Relaxed structures from a DFT study of Hf at the Σ3 (112)[1-10] symmetric tilt grain boundary in bcc Mo

They can include metastable forms and reference structures, such as a clean host or a free molecule. Learned potentials proposed many of the starting structures, and made any amorphous part.

A periodic cell (1 Hf and 127 Mo atoms), relaxed in r2SCAN:
128
Lattice="12.6031 0 0 0 12.6031 0 0 0 12.6031" pbc="T T T"
Mo 1.607 1.603 1.601
Mo 4.736 1.575 1.573
Mo 7.872 1.575 1.573
Mo 11.003 1.604 1.601
Mo 1.579 4.733 1.572
Mo 4.729 4.726 1.573
Mo 7.88 4.726 1.573
Mo 11.031 4.733 1.573
Mo 1.578 7.869 1.573
Mo 4.729 7.876 1.573
Mo 7.88 7.876 1.573
Mo 11.03 7.869 1.573
Mo 1.607 10.999 1.6
Mo 4.737 11.027 1.573
Mo 7.872 11.027 1.573
Mo 11.002 10.998 1.602
Mo 6.304 -0.001 3.149
Mo 3.152 3.149 3.146
Mo 9.457 3.148 3.146
Mo 6.304 3.151 3.148
Mo 0.003 6.301 3.149
Mo 3.154 6.301 3.148
Mo 9.455 6.301 3.148
Mo 3.151 9.453 3.146
Mo 6.304 9.451 3.148
Mo 9.457 9.453 3.146
Mo 0.003 -0.001 3.157
Mo 3.16 -0.001 3.155
Mo 9.448 -0.001 3.155
Mo 0.003 3.157 3.155
Mo 6.304 6.301 3.15
Mo 0.003 9.445 3.155
Mo 1.579 1.575 4.731
Mo 4.729 1.576 4.723
Mo 7.88 1.575 4.724
Mo 11.03 1.575 4.731
Mo 1.579 4.726 4.723
Mo 4.73 4.728 4.725
Mo 7.878 4.727 4.725
Mo 11.03 4.725 4.723
Mo 1.579 7.876 4.723
Mo 4.731 7.875 4.725
Mo 7.878 7.875 4.725
Mo 11.03 7.876 4.723
Mo 1.578 11.027 4.731
Mo 4.729 11.027 4.723
Mo 7.88 11.027 4.724
Mo 11.03 11.027 4.731
Mo 0.003 -0.001 6.299
Mo 3.154 -0.001 6.299
Mo 6.304 -0.001 6.299
Mo 9.454 -0.001 6.299
Mo 0.003 3.151 6.299
Mo 3.154 3.151 6.299
Mo 6.304 3.153 6.299
Mo 9.455 3.15 6.299
Mo 0.003 6.301 6.299
Mo 3.156 6.301 6.299
Mo 6.304 6.301 6.299
Mo 9.453 6.301 6.299
Mo 6.304 9.449 6.299
Mo 0.003 9.451 6.299
Mo 3.153 9.452 6.299
Mo 9.455 9.451 6.299
Mo 1.578 1.575 7.866
Mo 4.729 1.575 7.874
Mo 7.88 1.575 7.874
Mo 11.03 1.575 7.867
Mo 1.579 4.726 7.874
Mo 4.731 4.727 7.872
Mo 7.878 4.727 7.872
Mo 11.03 4.726 7.874
Mo 1.579 7.876 7.875
Mo 4.731 7.875 7.873
Mo 7.878 7.874 7.872
Mo 11.03 7.876 7.875
Mo 1.578 11.027 7.867
Mo 4.729 11.027 7.874
Mo 7.88 11.026 7.875
Mo 11.03 11.027 7.867
Mo 0.003 -0.001 9.44
Mo 3.16 -0.001 9.443
Mo 6.305 -0.001 9.449
Mo 9.449 -0.001 9.443
Mo 0.003 3.157 9.443
Mo 6.305 3.151 9.45
Mo 0.003 6.301 9.448
Mo 3.154 6.301 9.45
Mo 6.305 6.301 9.447
Mo 9.455 6.301 9.45
Mo 0.003 9.445 9.443
Mo 6.305 9.451 9.449
Mo 3.152 3.148 9.452
Mo 9.457 3.148 9.451
Mo 3.152 9.454 9.451
Mo 9.457 9.453 9.452
Mo 1.607 1.604 10.996
Mo 4.737 1.575 11.024
Mo 7.872 1.575 11.025
Mo 11.002 1.603 10.997
Mo 1.579 4.733 11.024
Mo 4.729 4.726 11.025
Mo 7.88 4.726 11.024
Mo 11.031 4.733 11.025
Mo 1.578 7.869 11.025
Mo 4.729 7.876 11.024
Mo 7.88 7.876 11.024
Mo 11.03 7.869 11.025
Mo 1.606 10.998 10.997
Mo 4.736 11.027 11.024
Mo 7.872 11.027 11.025
Mo 11.002 10.999 10.997
Hf 0.003 -0.001 12.6
Mo 3.163 -0.001 12.601
Mo 6.304 -0.001 12.6
Mo 9.446 -0.001 12.6
Mo 0.003 3.159 12.601
Mo 3.16 3.157 12.6
Mo 6.304 3.151 12.601
Mo 9.448 3.157 12.601
Mo 0.003 6.301 12.6
Mo 3.155 6.301 12.601
Mo 6.304 6.301 12.6
Mo 9.454 6.301 12.6
Mo 0.003 9.443 12.6
Mo 3.16 9.445 12.6
Mo 9.449 9.445 12.601
Mo 6.304 9.451 12.6

A periodic cell (1 Hf and 128 Mo atoms), relaxed in r2SCAN:
129
Lattice="12.6031 0 0 0 12.6031 0 0 0 12.6031" pbc="T T T"
Mo 9.411 0.023 -0.001
Mo 12.561 0.03 0.001
Mo 6.286 0.146 0.015
Mo 3.116 3.188 0.001
Mo 6.273 3.195 0.001
Mo 9.421 3.175 0.003
Mo 12.565 3.184 0.001
Mo 3.124 6.336 0.001
Mo 9.43 6.317 0.008
Mo 12.574 6.328 0.002
Mo 3.001 9.461 0.014
Mo 12.553 9.476 0.002
Mo 6.961 8.781 0.327
Mo 1.519 1.629 1.599
Mo 7.86 1.612 1.584
Mo 10.989 1.595 1.576
Mo 4.712 1.652 1.615
Mo 7.861 4.716 1.597
Mo 11.018 4.731 1.57
Mo 1.55 4.76 1.575
Mo 4.689 4.757 1.583
Mo 1.536 7.891 1.585
Mo 4.686 7.91 1.585
Mo 11.036 7.888 1.595
Mo 1.496 11.038 1.617
Mo 7.841 11.063 1.582
Mo 10.993 11.06 1.581
Mo 4.646 11.105 1.849
Mo 8.1 7.655 1.958
Mo 12.58 3.168 3.148
Mo 9.416 0.023 3.15
Mo 12.556 0.027 3.159
Mo 3.089 0.057 3.191
Mo 6.289 0.058 3.19
Mo 9.433 3.149 3.162
Mo 3.117 3.192 3.158
Mo 6.268 3.172 3.157
Mo 3.122 6.333 3.151
Mo 6.249 6.276 3.204
Mo 12.601 6.315 3.162
Mo 3.087 9.459 3.192
Mo 6.273 9.476 3.187
Mo 9.475 9.5 3.205
Mo 12.577 9.48 3.156
Mo 9.534 6.216 3.257
Mo 1.531 1.615 4.728
Mo 4.691 1.615 4.738
Mo 7.848 1.604 4.73
Mo 10.995 1.598 4.728
Mo 11.02 4.729 4.749
Mo 1.549 4.755 4.726
Mo 4.688 4.756 4.73
Mo 1.542 7.901 4.731
Mo 4.693 7.904 4.736
Mo 1.531 11.059 4.74
Mo 7.845 11.056 4.734
Mo 10.994 11.062 4.729
Mo 7.849 4.731 4.755
Mo 7.852 7.896 4.793
Mo 11.017 7.901 4.755
Mo 4.688 11.062 4.777
Mo 3.101 0.045 6.288
Mo 6.273 0.041 6.292
Mo 9.416 0.026 6.301
Mo 12.551 0.03 6.297
Mo 3.116 3.197 6.296
Mo 6.268 3.183 6.302
Mo 9.418 3.168 6.309
Mo 12.567 3.18 6.3
Mo 3.119 6.331 6.303
Mo 6.269 6.323 6.314
Mo 9.432 6.315 6.319
Mo 12.581 6.329 6.308
Mo 3.105 9.475 6.294
Mo 6.271 9.477 6.3
Mo 9.424 9.479 6.313
Mo 12.566 9.481 6.302
Mo 1.502 1.642 7.846
Mo 4.687 1.638 7.842
Mo 1.508 11.06 7.843
Mo 4.697 11.053 7.793
Mo 7.848 1.611 7.873
Mo 10.981 1.606 7.878
Mo 10.999 4.748 7.885
Mo 1.538 4.765 7.877
Mo 4.687 4.763 7.877
Mo 7.844 4.752 7.874
Mo 1.534 7.898 7.875
Mo 4.691 7.905 7.872
Mo 7.847 7.902 7.851
Mo 10.996 7.901 7.873
Mo 7.841 11.057 7.871
Mo 10.985 11.06 7.876
Mo 2.971 0.173 9.336
Mo 12.524 0.043 9.438
Mo 6.306 0.099 9.386
Mo 3.103 3.223 9.439
Mo 6.264 3.195 9.449
Mo 6.256 6.307 9.434
Mo 9.442 6.306 9.419
Mo 3.042 9.44 9.385
Mo 6.282 9.466 9.432
Mo 9.441 9.493 9.432
Mo 12.552 9.484 9.45
Mo 9.412 0.028 9.453
Mo 9.419 3.175 9.454
Mo 12.56 3.188 9.458
Mo 3.116 6.337 9.453
Mo 12.573 6.33 9.453
Mo 4.433 11.306 10.511
Mo 7.934 7.814 10.837
Mo 7.858 1.627 11.021
Mo 10.976 1.607 11.031
Mo 1.486 1.658 11.013
Mo 4.704 1.682 10.976
Mo 7.849 4.739 11.021
Mo 1.539 4.771 11.03
Mo 4.684 4.771 11.025
Mo 10.992 4.756 11.034
Mo 1.518 7.89 11.024
Mo 4.687 7.91 11.024
Mo 11.008 7.897 11.02
Mo 1.461 11.044 10.98
Mo 7.84 11.058 11.021
Mo 10.977 11.062 11.024
Mo 5.469 10.289 12.252
Hf 3.139 0.008 12.593
Mo 6.266 6.252 12.595
Mo 9.495 9.483 12.596

A periodic cell (128 Mo atoms), relaxed in r2SCAN:
128
Lattice="12.6031 0 0 0 12.6031 0 0 0 12.6031" pbc="T T T"
Mo 3.139 0.006 0.001
Mo 6.289 0.006 0.001
Mo 9.441 0.006 0.001
Mo 12.592 0.006 0.001
Mo 3.139 3.156 0.001
Mo 6.289 3.157 0.001
Mo 9.44 3.157 0.001
Mo 12.591 3.157 0.001
Mo 3.139 6.308 0.001
Mo 6.29 6.308 0.001
Mo 9.44 6.308 0.001
Mo 12.591 6.308 0.001
Mo 3.139 9.459 0.001
Mo 6.29 9.459 0.001
Mo 9.44 9.459 0.001
Mo 12.591 9.459 0.001
Mo 1.563 1.582 1.577
Mo 4.714 1.582 1.577
Mo 7.865 1.582 1.576
Mo 11.016 1.582 1.576
Mo 1.564 4.733 1.576
Mo 4.714 4.733 1.576
Mo 7.865 4.732 1.576
Mo 11.016 4.732 1.576
Mo 1.563 7.883 1.576
Mo 4.714 7.883 1.576
Mo 7.865 7.883 1.576
Mo 11.016 7.883 1.576
Mo 1.563 11.034 1.577
Mo 4.714 11.034 1.576
Mo 7.865 11.035 1.576
Mo 11.016 11.034 1.576
Mo 3.139 0.006 3.151
Mo 6.29 0.006 3.152
Mo 9.44 0.007 3.152
Mo 12.591 0.006 3.152
Mo 3.139 3.157 3.152
Mo 6.29 3.157 3.151
Mo 9.441 3.157 3.152
Mo 12.591 3.157 3.152
Mo 3.139 6.308 3.152
Mo 6.29 6.308 3.152
Mo 9.441 6.308 3.151
Mo 12.591 6.308 3.152
Mo 3.139 9.459 3.152
Mo 6.29 9.459 3.151
Mo 9.44 9.459 3.152
Mo 12.591 9.459 3.151
Mo 1.564 1.581 4.727
Mo 4.714 1.582 4.727
Mo 7.865 1.582 4.727
Mo 11.016 1.581 4.727
Mo 1.564 4.732 4.727
Mo 4.714 4.733 4.727
Mo 7.865 4.733 4.727
Mo 11.016 4.733 4.727
Mo 1.563 7.883 4.727
Mo 4.714 7.883 4.727
Mo 7.865 7.883 4.727
Mo 11.016 7.884 4.727
Mo 1.563 11.034 4.727
Mo 4.714 11.034 4.727
Mo 7.865 11.034 4.727
Mo 11.016 11.034 4.727
Mo 3.139 0.006 6.303
Mo 6.29 0.006 6.303
Mo 9.44 0.006 6.302
Mo 12.591 0.006 6.303
Mo 3.139 3.157 6.303
Mo 6.29 3.157 6.302
Mo 9.44 3.157 6.302
Mo 12.591 3.157 6.302
Mo 3.139 6.308 6.302
Mo 6.29 6.308 6.303
Mo 9.441 6.308 6.302
Mo 12.591 6.308 6.302
Mo 3.139 9.458 6.303
Mo 6.29 9.459 6.302
Mo 9.44 9.459 6.303
Mo 12.591 9.459 6.302
Mo 1.563 1.582 7.878
Mo 4.714 1.582 7.878
Mo 7.865 1.582 7.878
Mo 11.016 1.582 7.878
Mo 1.563 4.732 7.878
Mo 4.714 4.732 7.878
Mo 7.865 4.733 7.878
Mo 11.016 4.732 7.878
Mo 1.563 7.883 7.878
Mo 4.715 7.883 7.878
Mo 7.865 7.883 7.878
Mo 11.016 7.883 7.878
Mo 1.563 11.034 7.878
Mo 4.714 11.034 7.878
Mo 7.865 11.034 7.878
Mo 11.016 11.034 7.878
Mo 3.139 0.007 9.453
Mo 6.29 0.006 9.453
Mo 9.441 0.006 9.453
Mo 12.591 0.006 9.454
Mo 3.139 3.157 9.454
Mo 6.29 3.157 9.453
Mo 9.44 3.157 9.453
Mo 12.591 3.157 9.453
Mo 3.139 6.308 9.453
Mo 6.29 6.308 9.453
Mo 9.44 6.308 9.453
Mo 12.591 6.308 9.453
Mo 3.139 9.459 9.453
Mo 6.29 9.458 9.453
Mo 9.441 9.459 9.453
Mo 12.591 9.459 9.453
Mo 1.563 1.582 11.028
Mo 4.715 1.582 11.028
Mo 7.865 1.581 11.029
Mo 11.016 1.582 11.028
Mo 1.563 4.733 11.028
Mo 4.714 4.733 11.028
Mo 7.865 4.732 11.028
Mo 11.016 4.732 11.028
Mo 1.564 7.883 11.029
Mo 4.714 7.884 11.028
Mo 7.865 7.883 11.028
Mo 11.016 7.883 11.028
Mo 1.563 11.034 11.028
Mo 4.715 11.034 11.028
Mo 7.865 11.034 11.028
Mo 11.016 11.034 11.028

A periodic cell (1 Hf and 119 Mo atoms), relaxed in r2SCAN with the first 18 atoms held:
120
Lattice="8.9117 0 0 4.4559 8.186 0 0 0 25.8702" pbc="T T T"
Mo 2.228 0.467 0
Mo 6.684 0.467 0
Mo 2.228 3.196 0
Mo 6.684 3.196 0
Mo 6.684 5.924 0
Mo 11.14 5.924 0
Mo 4.456 2.271 1.358
Mo 8.912 2.271 1.358
Mo 4.456 5 1.358
Mo 8.912 5 1.358
Mo 4.456 7.728 1.358
Mo 8.912 7.728 1.358
Mo 4.456 2.271 24.513
Mo 8.912 2.271 24.513
Mo 4.456 5 24.513
Mo 8.912 5 24.513
Mo 4.456 7.728 24.513
Mo 8.912 7.728 24.513
Mo 2.227 1.371 2.608
Mo 6.683 1.371 2.609
Mo 6.682 4.1 2.608
Mo 11.139 4.099 2.608
Mo 6.683 6.829 2.608
Mo 11.139 6.829 2.607
Mo 4.453 0.447 3.892
Mo 8.909 0.447 3.891
Mo 4.453 3.174 3.892
Mo 8.909 3.174 3.892
Mo 4.453 5.902 3.891
Mo 8.909 5.902 3.891
Mo 2.223 2.267 5.172
Mo 6.679 2.269 5.171
Mo 6.679 4.997 5.17
Mo 11.135 4.999 5.17
Mo 6.679 7.723 5.169
Mo 11.135 7.725 5.171
Mo 4.451 1.362 6.46
Mo 8.908 1.362 6.46
Mo 4.451 4.09 6.458
Mo 8.908 4.09 6.458
Mo 4.454 6.824 6.457
Mo 8.905 6.823 6.457
Mo 6.68 0.455 7.746
Mo 2.224 3.188 7.741
Mo 6.679 3.183 7.75
Mo 11.136 5.911 7.746
Mo 2.224 0.459 7.755
Mo 6.68 5.91 7.753
Mo 4.456 2.279 9.024
Mo 8.899 2.279 9.024
Mo 4.445 5.013 9.017
Mo 8.911 5.012 9.017
Mo 4.444 7.731 9.028
Mo 8.911 7.731 9.028
Mo 2.219 1.339 10.279
Mo 6.676 1.342 10.314
Mo 2.22 4.079 10.309
Mo 6.675 4.077 10.323
Mo 6.676 6.798 10.313
Mo 11.132 6.811 10.307
Mo 4.483 3.201 11.549
Mo 8.866 3.202 11.549
Mo 4.448 0.444 11.569
Mo 8.9 0.444 11.57
Mo 4.441 5.912 11.569
Mo 8.907 5.912 11.569
Hf 2.218 2.234 12.937
Mo 6.673 2.251 12.938
Mo 6.672 4.988 12.938
Mo 11.128 5.05 12.938
Mo 6.673 7.63 12.938
Mo 11.129 7.721 12.938
Mo 4.447 0.439 14.303
Mo 8.9 0.439 14.303
Mo 4.482 3.196 14.323
Mo 8.864 3.196 14.322
Mo 4.44 5.907 14.303
Mo 8.906 5.907 14.303
Mo 6.675 4.074 15.55
Mo 2.218 1.336 15.594
Mo 6.675 1.338 15.559
Mo 2.218 4.076 15.563
Mo 6.675 6.794 15.56
Mo 11.131 6.808 15.566
Mo 4.456 2.276 16.848
Mo 8.898 2.275 16.848
Mo 4.443 7.727 16.845
Mo 8.91 7.727 16.845
Mo 4.444 5.01 16.856
Mo 8.91 5.009 16.856
Mo 2.223 0.455 18.117
Mo 6.678 0.451 18.126
Mo 2.223 3.184 18.131
Mo 6.678 3.179 18.122
Mo 6.678 5.906 18.119
Mo 11.134 5.907 18.126
Mo 4.45 1.359 19.412
Mo 8.908 1.359 19.412
Mo 4.45 4.088 19.414
Mo 8.908 4.088 19.414
Mo 4.453 6.821 19.415
Mo 8.905 6.821 19.414
Mo 2.224 2.266 20.7
Mo 6.68 2.268 20.701
Mo 6.679 4.996 20.701
Mo 11.135 4.998 20.702
Mo 6.679 7.722 20.703
Mo 11.135 7.724 20.701
Mo 4.453 0.445 21.979
Mo 8.908 0.445 21.98
Mo 4.453 3.173 21.979
Mo 8.909 3.172 21.979
Mo 4.453 5.9 21.98
Mo 8.908 5.9 21.98
Mo 2.227 1.369 23.264
Mo 6.683 1.369 23.263
Mo 6.683 4.098 23.264
Mo 11.139 4.098 23.263
Mo 6.683 6.828 23.263
Mo 11.139 6.827 23.264

A periodic cell (1 Hf and 119 Mo atoms), relaxed in r2SCAN with the first 18 atoms held:
120
Lattice="8.9117 0 0 4.4559 8.186 0 0 0 25.8702" pbc="T T T"
Mo 2.228 0.467 0
Mo 6.684 0.467 0
Mo 2.228 3.196 0
Mo 6.684 3.196 0
Mo 6.684 5.924 0
Mo 11.14 5.924 0
Mo 4.456 2.271 1.358
Mo 8.912 2.271 1.358
Mo 4.456 5 1.358
Mo 8.912 5 1.358
Mo 4.456 7.728 1.358
Mo 8.912 7.728 1.358
Mo 4.456 2.271 24.513
Mo 8.912 2.271 24.513
Mo 4.456 5 24.513
Mo 8.912 5 24.513
Mo 4.456 7.728 24.513
Mo 8.912 7.728 24.513
Mo 2.227 1.375 2.609
Mo 6.683 1.375 2.609
Mo 6.683 4.103 2.606
Mo 11.138 4.103 2.607
Mo 6.682 6.833 2.607
Mo 11.14 6.833 2.607
Mo 4.453 0.453 3.892
Mo 8.909 0.452 3.896
Mo 4.454 3.182 3.893
Mo 8.909 3.183 3.892
Mo 4.453 5.908 3.892
Mo 8.909 5.908 3.893
Mo 2.223 2.278 5.171
Mo 6.68 2.278 5.171
Mo 6.678 5.011 5.172
Mo 11.137 5.011 5.172
Mo 6.679 7.735 5.174
Mo 11.136 7.735 5.175
Mo 4.452 1.374 6.463
Mo 8.908 1.38 6.452
Mo 4.452 4.101 6.465
Mo 8.908 4.102 6.46
Mo 4.452 6.838 6.47
Mo 8.908 6.833 6.457
Mo 2.23 0.471 7.747
Mo 6.674 0.471 7.747
Mo 2.22 3.206 7.741
Mo 6.684 3.205 7.741
Mo 6.684 5.922 7.748
Mo 11.131 5.922 7.749
Mo 4.45 2.291 9.039
Mo 8.906 2.295 9.036
Mo 4.45 5.018 9.032
Mo 8.906 5.035 9.019
Mo 4.45 7.736 8.998
Mo 8.906 7.743 9.027
Mo 2.256 1.391 10.297
Mo 6.64 1.392 10.296
Mo 6.674 4.101 10.313
Mo 11.134 4.101 10.314
Mo 6.669 6.829 10.326
Mo 11.138 6.829 10.327
Mo 4.447 0.485 11.578
Hf 8.903 0.527 11.632
Mo 4.447 3.226 11.577
Mo 8.902 3.302 11.564
Mo 4.447 5.888 11.578
Mo 8.902 5.934 11.554
Mo 2.234 2.252 12.961
Mo 6.657 2.253 12.96
Mo 6.674 4.983 12.954
Mo 11.127 4.983 12.954
Mo 6.742 7.697 12.971
Mo 11.061 7.698 12.97
Mo 4.446 0.424 14.316
Mo 8.901 3.128 14.286
Mo 4.445 3.155 14.292
Mo 4.445 5.896 14.297
Mo 8.901 5.867 14.3
Mo 8.901 0.406 14.385
Mo 2.228 1.333 15.569
Mo 6.665 1.334 15.568
Mo 2.218 4.06 15.56
Mo 6.675 4.059 15.559
Mo 6.685 6.776 15.571
Mo 11.121 6.776 15.571
Mo 4.449 2.257 16.842
Mo 4.449 4.984 16.843
Mo 8.905 4.976 16.844
Mo 4.449 7.716 16.843
Mo 8.905 7.707 16.849
Mo 8.905 2.264 16.85
Mo 2.223 0.438 18.128
Mo 6.677 0.438 18.128
Mo 2.223 3.166 18.125
Mo 6.678 3.166 18.125
Mo 6.675 5.895 18.123
Mo 11.137 5.895 18.124
Mo 4.45 1.347 19.413
Mo 8.907 1.346 19.412
Mo 4.451 4.076 19.412
Mo 8.906 4.079 19.413
Mo 4.451 6.803 19.418
Mo 8.907 6.802 19.412
Mo 2.223 2.259 20.701
Mo 6.679 2.259 20.701
Mo 6.68 4.986 20.704
Mo 11.134 4.986 20.704
Mo 6.679 7.716 20.703
Mo 11.135 7.716 20.703
Mo 4.452 0.438 21.979
Mo 8.908 0.439 21.981
Mo 4.452 3.167 21.979
Mo 8.908 3.165 21.979
Mo 4.452 5.895 21.978
Mo 8.908 5.896 21.979
Mo 2.227 1.367 23.264
Mo 6.683 1.367 23.264
Mo 6.683 4.095 23.262
Mo 11.139 4.095 23.262
Mo 6.682 6.824 23.263
Mo 11.138 6.824 23.263

A periodic cell (1 Hf and 119 Mo atoms), relaxed in r2SCAN with the first 18 atoms held:
120
Lattice="8.9117 0 0 4.4559 8.186 0 0 0 25.8702" pbc="T T T"
Mo 2.228 0.467 0
Mo 6.684 0.467 0
Mo 2.228 3.196 0
Mo 6.684 3.196 0
Mo 6.684 5.924 0
Mo 11.14 5.924 0
Mo 4.456 2.271 1.358
Mo 8.912 2.271 1.358
Mo 4.456 5 1.358
Mo 8.912 5 1.358
Mo 4.456 7.728 1.358
Mo 8.912 7.728 1.358
Mo 4.456 2.271 24.513
Mo 8.912 2.271 24.513
Mo 4.456 5 24.513
Mo 8.912 5 24.513
Mo 4.456 7.728 24.513
Mo 8.912 7.728 24.513
Mo 2.227 1.367 2.61
Mo 6.683 1.369 2.608
Mo 6.683 4.097 2.608
Mo 11.138 4.098 2.607
Mo 6.683 6.823 2.606
Mo 11.139 6.825 2.609
Mo 4.452 0.44 3.894
Mo 8.91 0.44 3.894
Mo 4.452 3.169 3.892
Mo 8.91 3.169 3.892
Mo 4.455 5.901 3.892
Mo 8.908 5.901 3.892
Mo 2.224 2.265 5.163
Mo 6.679 2.26 5.175
Mo 6.679 4.987 5.177
Mo 11.136 4.988 5.17
Mo 6.68 7.721 5.179
Mo 11.135 7.717 5.171
Mo 4.459 1.353 6.458
Mo 8.901 1.353 6.459
Mo 4.447 4.086 6.454
Mo 8.912 4.085 6.454
Mo 4.447 6.804 6.46
Mo 8.913 6.804 6.46
Mo 2.224 0.43 7.707
Mo 6.68 0.429 7.749
Mo 2.224 3.172 7.75
Mo 11.136 5.902 7.745
Mo 6.68 3.17 7.759
Mo 6.68 5.892 7.751
Mo 4.491 2.277 9.013
Mo 8.865 2.278 9.013
Mo 4.451 4.991 9.03
Mo 8.905 4.991 9.03
Mo 4.445 7.714 9.036
Mo 8.91 7.714 9.036
Hf 2.22 1.33 10.336
Mo 6.676 1.338 10.325
Mo 6.676 4.078 10.333
Mo 11.132 4.106 10.319
Mo 6.676 6.745 10.323
Mo 11.132 6.775 10.314
Mo 4.495 0.415 11.61
Mo 8.855 0.415 11.609
Mo 4.453 3.176 11.586
Mo 8.897 3.176 11.587
Mo 4.446 5.892 11.587
Mo 8.903 5.893 11.587
Mo 11.129 4.989 12.947
Mo 11.13 7.719 12.93
Mo 2.217 2.28 12.992
Mo 6.673 2.272 12.956
Mo 6.673 4.991 12.955
Mo 6.673 7.72 12.955
Mo 4.442 0.475 14.319
Mo 8.904 0.475 14.319
Mo 4.451 3.202 14.312
Mo 8.895 3.202 14.313
Mo 4.444 5.927 14.303
Mo 8.903 5.927 14.303
Mo 2.219 1.369 15.574
Mo 6.675 1.363 15.556
Mo 6.675 4.096 15.559
Mo 11.131 4.098 15.562
Mo 6.675 6.827 15.554
Mo 11.131 6.825 15.555
Mo 4.45 2.295 16.847
Mo 8.904 2.295 16.847
Mo 4.45 5.024 16.844
Mo 8.905 5.023 16.845
Mo 4.449 7.749 16.844
Mo 8.906 7.749 16.843
Mo 2.223 0.466 18.122
Mo 6.678 0.465 18.122
Mo 2.222 3.196 18.125
Mo 6.678 3.194 18.122
Mo 6.678 5.924 18.122
Mo 11.134 5.923 18.123
Mo 4.451 1.371 19.413
Mo 8.906 1.371 19.413
Mo 4.451 4.101 19.412
Mo 8.907 4.102 19.412
Mo 4.451 6.829 19.412
Mo 8.907 6.829 19.412
Mo 2.223 2.277 20.7
Mo 6.679 2.277 20.7
Mo 6.679 5.005 20.7
Mo 11.135 5.006 20.701
Mo 6.679 7.734 20.7
Mo 11.135 7.734 20.7
Mo 4.452 0.451 21.978
Mo 8.909 0.451 21.978
Mo 4.452 3.18 21.978
Mo 8.908 3.179 21.978
Mo 4.453 5.909 21.977
Mo 8.908 5.909 21.977
Mo 2.227 1.373 23.263
Mo 6.683 1.374 23.262
Mo 6.683 4.102 23.263
Mo 11.139 4.102 23.262
Mo 6.683 6.831 23.262
Mo 11.139 6.831 23.262

A slab (1 Hf and 119 Mo atoms), relaxed in r2SCAN with the first 18 atoms held:
120
Lattice="8.9117 0 0 4.4559 8.186 0 0 0 37.14" pbc="T T F"
Mo 4.454 2.361 16.59
Mo 8.91 2.361 16.59
Mo 4.454 5.09 16.59
Mo 8.91 5.09 16.59
Mo 4.454 7.818 16.59
Mo 8.91 7.818 16.59
Mo 2.226 0.507 17.919
Mo 6.682 0.507 17.919
Mo 2.226 3.236 17.919
Mo 6.682 3.236 17.919
Mo 6.682 5.965 17.919
Mo 11.138 5.965 17.919
Mo 4.454 2.205 19.281
Mo 8.91 2.205 19.281
Mo 4.454 4.934 19.281
Mo 8.91 4.934 19.281
Mo 4.454 7.663 19.281
Mo 8.91 7.663 19.281
Mo 4.453 0.481 6.512
Mo 8.909 0.481 6.512
Mo 4.453 3.209 6.512
Mo 8.909 3.209 6.512
Mo 4.453 5.938 6.512
Mo 8.909 5.938 6.512
Mo 2.225 1.405 7.586
Mo 6.681 1.405 7.586
Mo 6.681 4.134 7.586
Mo 11.137 4.134 7.586
Mo 6.681 6.863 7.586
Mo 11.137 6.863 7.586
Mo 4.454 2.391 8.879
Mo 8.91 2.391 8.879
Mo 4.454 5.119 8.879
Mo 8.91 5.119 8.879
Mo 4.454 7.848 8.879
Mo 8.91 7.848 8.879
Mo 2.227 0.545 10.158
Mo 6.683 0.545 10.158
Mo 2.227 3.274 10.158
Mo 6.683 3.274 10.158
Mo 6.683 6.003 10.158
Mo 11.138 6.003 10.158
Mo 4.455 1.449 11.486
Mo 8.911 1.449 11.486
Mo 4.455 4.178 11.486
Mo 8.911 4.178 11.486
Mo 4.455 6.906 11.486
Mo 8.911 6.906 11.486
Mo 2.226 2.34 12.752
Mo 6.682 2.34 12.752
Mo 6.682 5.069 12.752
Mo 11.138 5.069 12.752
Mo 6.682 7.797 12.752
Mo 11.138 7.798 12.752
Mo 4.455 0.535 14.035
Mo 8.91 0.535 14.035
Mo 4.455 3.264 14.035
Mo 8.91 3.264 14.035
Mo 4.455 5.992 14.035
Mo 8.911 5.992 14.035
Mo 2.227 1.451 15.311
Mo 6.682 1.451 15.311
Mo 6.682 4.179 15.311
Mo 11.138 4.179 15.312
Mo 6.683 6.908 15.311
Mo 11.138 6.908 15.311
Mo 2.226 1.328 20.532
Mo 6.682 1.327 20.535
Mo 2.226 4.055 20.534
Mo 6.681 4.056 20.533
Mo 6.682 6.786 20.536
Mo 11.138 6.785 20.534
Mo 4.454 0.403 21.83
Mo 8.91 0.403 21.83
Mo 4.454 3.13 21.832
Mo 8.91 3.13 21.832
Mo 4.453 5.857 21.829
Mo 8.91 5.857 21.829
Mo 2.226 2.229 23.109
Mo 6.682 2.233 23.103
Mo 6.682 4.961 23.104
Mo 11.138 4.962 23.104
Mo 6.682 7.686 23.1
Mo 11.138 7.687 23.106
Mo 4.452 1.311 24.401
Mo 8.913 1.311 24.401
Mo 4.453 4.038 24.397
Mo 8.912 4.038 24.397
Mo 4.457 6.775 24.397
Mo 8.909 6.774 24.397
Mo 2.227 0.423 25.683
Mo 6.682 0.416 25.657
Mo 2.226 3.148 25.659
Mo 6.682 3.141 25.664
Mo 6.682 5.872 25.664
Mo 11.138 5.865 25.67
Mo 4.455 2.242 26.982
Mo 8.908 2.242 26.982
Mo 4.445 4.973 26.978
Mo 8.918 4.974 26.977
Mo 4.447 7.693 26.985
Mo 8.917 7.693 26.985
Mo 2.225 1.343 28.241
Mo 6.682 1.349 28.26
Mo 2.226 4.056 28.305
Mo 6.682 4.085 28.262
Mo 6.682 6.799 28.262
Mo 11.138 6.827 28.261
Mo 4.493 3.131 29.535
Mo 8.869 3.131 29.535
Mo 4.437 5.846 29.548
Mo 8.926 5.847 29.548
Mo 4.421 0.394 29.558
Mo 8.941 0.393 29.558
Mo 6.682 2.151 30.641
Mo 6.681 4.905 30.632
Mo 11.137 4.98 30.636
Mo 6.682 7.559 30.641
Mo 11.139 7.69 30.635
Hf 2.225 2.147 30.911
